Relaxed structures from a DFT study of a vacancy of Al in Al2O3 (C2/m); on the Al site with 4 O at a mean 1.77 Å

They can include metastable forms, forms that only their symmetry keeps from distorting, and reference structures, such as a clean host or a free molecule. Many lattices were held, and may come from another functional. Learned potentials proposed many of the starting structures, and made any amorphous part.

A supercell with the defect (75 Al and 114 O atoms, charge -2, net moment 1 μB), relaxed in HSE06:
189
Lattice="1.3533 11.64 -5.4554 -10.4556 5.82 -5.4297 3.1978 7.275 10.8979" pbc="T T T"
Al -8.473 17.447 -9.303
O -8.054 11.607 -7.571
O -8.048 14.539 -7.568
O -8.064 17.459 -7.573
Al -5.173 13.092 -7.062
Al -5.202 16.029 -7.045
O -4.252 11.637 -6.753
O -4.285 14.57 -6.752
Al -8.345 10.138 -6.464
Al -8.337 13.075 -6.449
Al -2.434 14.547 -6.433
Al -8.347 16.01 -6.449
O -6.498 13.093 -5.855
O -6.495 10.191 -5.813
O -6.514 16.02 -5.814
O -6.511 18.932 -5.795
O -0.714 11.635 -5.674
O -2.636 10.121 -5.066
O -8.483 11.659 -5.061
O -2.633 13.161 -5.083
O -8.482 14.535 -5.054
O -2.599 16.027 -5.074
O -8.473 8.745 -5.049
Al -0.768 10.228 -4.485
Al -6.64 11.601 -4.502
Al -0.772 13.031 -4.48
Al -6.648 14.612 -4.489
Al -6.662 5.826 -4.401
Al -6.653 8.736 -4.409
Al -6.668 17.492 -4.415
Al -6.659 20.417 -4.428
O -4.826 8.736 -4.104
O 1.086 10.15 -4.141
O -4.838 11.664 -4.1
O 1.084 13.101 -4.146
O -4.848 14.577 -4.102
O -4.821 17.505 -4.122
Al -3.882 7.286 -3.822
Al -3.894 10.197 -3.825
Al -3.894 13.122 -3.847
Al -3.893 16.041 -3.834
O -7.048 13.106 -3.415
O -6.949 4.357 -3.286
O -6.954 7.295 -3.275
O -1.049 8.716 -3.325
O -6.945 10.217 -3.299
O -1.041 14.542 -3.333
O -6.949 16.011 -3.301
O -6.955 18.946 -3.299
O -1.077 11.623 -3.248
O -3.39 13.113 -2.192
O -3.504 4.381 -2.115
O -3.503 7.298 -2.11
O -3.484 10.195 -2.124
O -3.482 16.023 -2.136
O -3.515 18.924 -2.12
Al -0.652 5.766 -1.613
Al -6.561 7.334 -1.573
Al -0.667 8.708 -1.619
Al -6.564 10.324 -1.578
Al -0.649 11.63 -1.573
Al -0.662 14.538 -1.625
Al -6.559 15.909 -1.58
Al -0.652 17.462 -1.616
Al -6.555 18.931 -1.588
Al -6.574 21.938 -1.596
O 0.265 4.294 -1.33
O -5.642 5.856 -1.295
O 0.269 7.244 -1.324
O -5.653 8.805 -1.299
O 0.276 10.159 -1.297
O 0.28 13.094 -1.305
O 0.272 15.998 -1.336
O -5.658 17.436 -1.315
O -5.649 20.42 -1.314
O -5.579 11.702 -1.19
O -5.582 14.521 -1.189
Al -3.795 5.836 -0.98
Al -3.813 8.767 -0.967
Al -3.743 11.676 -1.033
Al 2.115 13.101 -1
Al -3.746 14.541 -1.031
Al -3.816 17.454 -0.979
Al -3.803 20.39 -1.006
O -1.96 2.913 -0.374
O -1.957 5.821 -0.371
O -1.959 8.727 -0.366
O -1.945 14.568 -0.374
O -1.957 17.468 -0.378
O -7.883 10.206 -0.35
O -1.948 11.629 -0.348
O -7.839 13.098 -0.261
Al -5.921 13.105 -0.048
O -3.975 13.104 0.224
O -3.955 7.293 0.385
O -3.935 10.191 0.399
O 1.958 11.644 0.378
O 1.95 14.552 0.368
O -3.931 16.005 0.387
O -3.955 18.901 0.375
O -3.928 21.808 0.392
Al -2.105 4.343 0.99
Al -2.109 7.274 0.994
Al -2.126 10.188 1.008
Al -8.12 11.665 1.024
Al -2.22 13.095 1.006
Al -2.121 16.001 0.995
Al -2.114 18.912 0.985
O -0.258 4.367 1.311
O -0.261 7.275 1.311
O -0.274 10.188 1.323
O -0.306 13.098 1.323
O -0.281 16.001 1.315
O -6.157 17.352 1.349
O -0.275 18.915 1.315
O -6.161 20.32 1.338
O -6.165 8.83 1.352
O -6.248 11.787 1.354
O -6.247 14.405 1.353
Al 0.662 2.903 1.606
Al 0.668 5.819 1.607
Al -5.256 7.348 1.627
Al 0.659 8.737 1.607
Al -5.235 10.344 1.637
Al 0.639 11.655 1.609
Al 0.643 14.543 1.61
Al -5.226 15.841 1.63
Al 0.647 17.456 1.614
Al -5.251 18.837 1.616
Al -5.246 21.794 1.616
O -2.404 5.816 2.128
O -2.398 8.717 2.138
O -2.43 11.638 2.142
O -2.431 14.55 2.134
O 3.443 16.027 2.128
O -2.397 17.468 2.134
O -2.401 20.365 2.136
Al -6.672 13.089 2.914
O 1.064 2.91 3.315
O 1.072 5.813 3.308
O 1.067 8.74 3.306
O -4.771 10.188 3.328
O 1.054 11.646 3.313
O 1.044 14.541 3.321
O -4.761 15.983 3.324
O 1.036 17.439 3.314
O 1.04 20.388 3.31
O -4.906 13.088 3.432
Al -2.005 8.718 3.847
Al -2.033 11.636 3.844
Al -2.036 14.543 3.84
Al -1.988 17.462 3.839
O -1.057 7.27 4.119
O -1.088 10.186 4.126
O -6.868 11.65 4.052
O -1.097 13.089 4.139
O -6.863 14.53 4.051
O -1.095 15.987 4.133
Al 0.755 4.365 4.449
Al 0.844 7.276 4.427
Al 0.756 10.189 4.445
Al 0.857 18.914 4.442
Al -5.101 11.629 4.511
Al 0.754 13.093 4.461
Al -5.097 14.544 4.512
Al 0.754 16.006 4.467
O -3.306 8.717 5.09
O 2.574 10.174 5.076
O -3.29 11.63 5.125
O 2.6 13.086 5.082
O -3.289 14.55 5.129
O 2.59 15.998 5.077
O 0.566 5.818 5.804
O 0.569 8.734 5.799
O 0.601 11.639 5.815
O 0.605 14.529 5.828
O -5.26 13.094 5.925
Al 2.454 11.603 6.443
Al 2.451 14.546 6.435
Al 2.338 8.711 6.451
Al -3.454 10.182 6.465
O -1.618 10.19 6.779
O -1.617 13.101 6.798
Al -0.697 8.727 7.066
Al -0.681 11.643 7.071
O 2.143 7.279 7.592
O 2.089 10.169 7.579
O 2.154 13.069 7.574
Al 2.529 10.055 9.284
